Relaxed structures: P63/mmc C(0001) on Pm-3m Fe4N(111)

13 cells of C(0001) on 3 of Fe4N(111), with [7-5-20] along [1-21]; the film is strained by +4.8% and +4.8% in the plane and +0.4% along its normal. The learned potential PET-MAD placed the film on the substrate, for up to three pairs of terminations. DFT then relaxed up to 6 Å on each side of the interface, with the rest of the substrate held and the rest of the film rigid, and the same atoms of each slab alone.

The interface (C104Fe72N18), relaxed in r2SCAN+rVV10:
194
Lattice="0 9.2821 0 -8.0385 -4.641 0 0 0 38.4" pbc="T T F"
N -2.679 -1.547 6.855
N -5.359 3.094 6.855
N 0 3.094 6.855
Fe -5.359 -3.094 7.949
Fe -6.699 -0.773 7.949
Fe -4.019 -0.774 7.949
Fe -1.34 -0.773 7.949
Fe -5.359 1.547 7.949
Fe -2.679 1.547 7.949
Fe 0 1.547 7.949
Fe -6.699 3.868 7.949
Fe -4.019 3.868 7.949
Fe -1.34 3.868 7.949
Fe -2.679 6.188 7.949
Fe 0 6.188 7.949
N -5.359 0 9.043
N 0 0 9.043
N -2.679 4.641 9.043
Fe -6.699 -3.867 10.136
Fe -5.359 -1.547 10.136
Fe -2.679 -1.547 10.136
Fe -6.699 0.774 10.136
Fe -4.019 0.774 10.136
Fe -1.34 0.774 10.136
Fe -5.359 3.094 10.136
Fe -2.679 3.094 10.136
Fe 0 3.094 10.136
Fe -4.019 5.415 10.136
Fe -1.34 5.415 10.136
Fe 0 7.735 10.136
N -5.359 -3.094 11.23
N -2.679 1.547 11.23
N 0 6.188 11.23
Fe -6.699 -2.32 12.324
Fe -4.019 -2.321 12.324
Fe -5.359 0 12.324
Fe -2.679 0 12.324
Fe 0 0 12.324
Fe -6.699 2.321 12.324
Fe -4.019 2.321 12.324
Fe -1.34 2.321 12.324
Fe -5.359 4.641 12.324
Fe -2.679 4.641 12.324
Fe 0 4.641 12.324
Fe -1.34 6.962 12.324
N -2.679 -1.547 13.418
N -5.359 3.094 13.418
N 0 3.094 13.418
Fe -6.671 -0.757 14.487
Fe -4.023 -0.785 14.502
Fe -1.351 -0.756 14.509
Fe -5.339 1.545 14.481
Fe -2.693 1.532 14.503
Fe -0.002 1.554 14.496
Fe -4.006 3.838 14.5
Fe -6.715 3.87 14.503
Fe -1.331 3.876 14.494
Fe -5.361 6.157 14.514
Fe -2.69 6.159 14.48
Fe -0.01 6.218 14.512
N -8.035 -4.615 15.601
N -5.318 0.037 15.605
N -2.676 4.623 15.596
Fe -7.941 -1.474 16.621
Fe -6.691 0.868 16.622
Fe -5.361 3.158 16.615
Fe -2.657 7.666 16.614
Fe -6.694 -3.808 16.712
Fe -5.334 -1.52 16.658
Fe -1.327 0.853 16.665
Fe -2.59 3.046 16.663
Fe -4.013 5.393 16.72
Fe -1.316 5.414 16.675
Fe -3.984 0.776 16.788
Fe -0.098 7.806 16.751
N -5.316 -3.027 17.77
N -8.025 1.587 17.755
N -2.627 1.549 17.905
Fe -2.196 -0.212 18.658
Fe -3.956 2.707 18.73
Fe -4.052 -1.932 18.8
Fe -5.311 0.254 18.797
Fe -6.51 2.374 18.755
Fe -1.04 2.43 18.771
Fe -7.776 4.567 18.827
Fe -2.662 4.795 18.754
Fe -6.653 -2.157 18.871
Fe -7.899 0.001 18.863
Fe -5.309 4.697 18.899
Fe -1.345 6.801 18.949
C -2.362 -1.36 20.792
C -3.831 -1.004 20.835
C -5.057 3.293 20.842
C -7.33 -2.779 20.935
C -4.832 -2.084 20.91
C -6.296 -1.737 20.94
C -6.695 -0.298 20.905
C -1.343 -0.262 20.865
C -4.239 0.438 20.905
C -5.669 0.78 20.912
C -1.778 1.152 20.935
C -3.216 1.502 20.94
C -6.096 2.215 20.898
C -0.75 2.216 20.943
C -7.518 2.582 20.928
C -3.613 2.916 20.902
C -1.135 3.642 20.917
C -7.936 4.018 20.934
C -2.578 4.001 20.932
C -5.461 4.724 20.949
C -0.09 4.707 20.948
C -6.915 5.07 20.933
C -2.977 5.406 20.944
C -4.419 5.771 20.93
C -0.503 6.145 20.946
C -1.938 6.486 20.915
C -5.906 -3.186 24.215
C -6.322 -1.761 24.218
C -7.763 -1.404 24.218
C -3.849 -1.048 24.214
C -5.29 -0.689 24.214
C -1.373 -0.336 24.213
C -2.815 0.023 24.213
C -5.703 0.737 24.215
C -0.34 0.737 24.216
C -7.144 1.093 24.214
C -3.23 1.45 24.218
C -4.67 1.809 24.216
C -0.755 2.163 24.219
C -7.559 2.52 24.214
C -2.196 2.521 24.218
C -5.084 3.235 24.216
C -6.526 3.592 24.214
C -2.611 3.947 24.216
C -4.052 4.308 24.216
C -0.14 4.662 24.219
C -6.936 5.021 24.217
C -1.58 5.022 24.215
C -4.466 5.735 24.215
C -1.994 6.448 24.216
C -3.434 6.808 24.213
C -0.961 7.519 24.212
C -7.209 -2.772 27.562
C -4.736 -2.058 27.562
C -6.179 -1.701 27.562
C -3.706 -0.987 27.562
C -6.591 -0.273 27.562
C -1.232 -0.273 27.562
C -8.034 0.084 27.562
C -4.118 0.441 27.562
C -5.561 0.798 27.562
C -1.644 1.155 27.562
C -3.087 1.512 27.562
C -5.973 2.226 27.562
C -0.614 2.226 27.562
C -7.416 2.583 27.562
C -3.499 2.94 27.562
C -4.942 3.297 27.562
C -1.026 3.654 27.562
C -7.828 4.011 27.562
C -2.469 4.011 27.562
C -5.354 4.725 27.562
C -6.797 5.082 27.562
C -2.881 5.439 27.562
C -4.324 5.796 27.562
C -0.407 6.153 27.562
C -1.851 6.51 27.562
C -2.263 7.938 27.562
C -5.754 -3.126 31.28
C -6.166 -1.698 31.28
C -7.609 -1.341 31.28
C -3.693 -0.984 31.28
C -5.135 -0.627 31.28
C -1.219 -0.27 31.28
C -8.021 0.087 31.28
C -2.662 0.087 31.28
C -5.548 0.801 31.28
C -0.189 0.801 31.28
C -6.99 1.158 31.28
C -3.074 1.515 31.28
C -4.517 1.872 31.28
C -0.601 2.229 31.28
C -7.403 2.586 31.28
C -2.044 2.586 31.28
C -4.929 3.3 31.28
C -6.372 3.657 31.28
C -2.456 4.014 31.28
C -3.899 4.371 31.28
C -6.784 5.085 31.28
C -1.425 5.085 31.28
C -4.311 5.799 31.28
C -1.838 6.513 31.28
C -3.28 6.87 31.28
C -0.807 7.584 31.28

The strained slab of P63/mmc C(0001) alone (C104), relaxed in r2SCAN+rVV10:
104
Lattice="0 9.2821 0 -8.0385 -4.641 0 0 0 25.6" pbc="T T F"
C -7.282 -2.687 7.822
C -4.808 -1.976 7.825
C -6.248 -1.613 7.825
C -2.335 -1.26 7.827
C -3.776 -0.901 7.828
C -6.667 -0.189 7.825
C -1.302 -0.186 7.828
C -4.192 0.524 7.825
C -5.631 0.883 7.825
C -1.717 1.239 7.824
C -3.157 1.597 7.826
C -6.046 2.308 7.825
C -0.684 2.312 7.824
C -7.485 2.67 7.829
C -3.574 3.022 7.823
C -5.013 3.383 7.826
C -1.099 3.737 7.823
C -7.9 4.096 7.826
C -2.54 4.096 7.825
C -5.427 4.808 7.824
C -0.068 4.812 7.827
C -6.867 5.17 7.825
C -2.953 5.522 7.825
C -4.393 5.881 7.826
C -0.481 6.238 7.828
C -1.921 6.597 7.829
C -5.99 -3.062 11.213
C -6.408 -1.637 11.211
C -7.848 -1.276 11.214
C -3.933 -0.923 11.209
C -5.374 -0.566 11.211
C -1.459 -0.212 11.208
C -2.899 0.15 11.209
C -5.786 0.862 11.212
C -0.428 0.861 11.21
C -7.227 1.221 11.215
C -3.313 1.576 11.21
C -4.753 1.935 11.21
C -0.839 2.288 11.21
C -7.642 2.646 11.213
C -2.28 2.648 11.213
C -5.17 3.36 11.214
C -6.611 3.721 11.213
C -2.698 4.073 11.215
C -4.138 4.434 11.216
C -0.224 4.791 11.213
C -7.026 5.148 11.212
C -1.665 5.146 11.217
C -4.55 5.861 11.213
C -2.079 6.573 11.213
C -3.519 6.934 11.213
C -1.044 7.645 11.213
C -7.301 -2.687 14.587
C -4.827 -1.973 14.587
C -6.27 -1.616 14.587
C -2.354 -1.259 14.587
C -3.797 -0.902 14.587
C -6.682 -0.188 14.587
C -1.324 -0.188 14.587
C -4.209 0.526 14.587
C -5.652 0.883 14.587
C -1.735 1.24 14.587
C -3.179 1.597 14.587
C -6.064 2.311 14.587
C -0.705 2.311 14.587
C -7.507 2.668 14.587
C -3.591 3.025 14.587
C -5.034 3.382 14.587
C -1.117 3.739 14.587
C -7.919 4.096 14.587
C -2.56 4.096 14.587
C -5.446 4.81 14.587
C -0.087 4.81 14.587
C -6.889 5.167 14.587
C -2.972 5.524 14.587
C -4.415 5.881 14.587
C -0.499 6.238 14.587
C -1.942 6.595 14.587
C -5.845 -3.041 18.305
C -6.257 -1.613 18.305
C -7.7 -1.256 18.305
C -3.784 -0.899 18.305
C -5.227 -0.542 18.305
C -1.311 -0.185 18.305
C -2.753 0.172 18.305
C -5.639 0.886 18.305
C -0.28 0.886 18.305
C -7.082 1.243 18.305
C -3.166 1.6 18.305
C -4.608 1.957 18.305
C -0.692 2.314 18.305
C -7.494 2.671 18.305
C -2.135 2.671 18.305
C -5.021 3.385 18.305
C -6.463 3.742 18.305
C -2.547 4.099 18.305
C -3.99 4.456 18.305
C -0.074 4.813 18.305
C -6.876 5.17 18.305
C -1.517 5.17 18.305
C -4.402 5.884 18.305
C -1.929 6.598 18.305
C -3.372 6.955 18.305
C -0.898 7.67 18.305
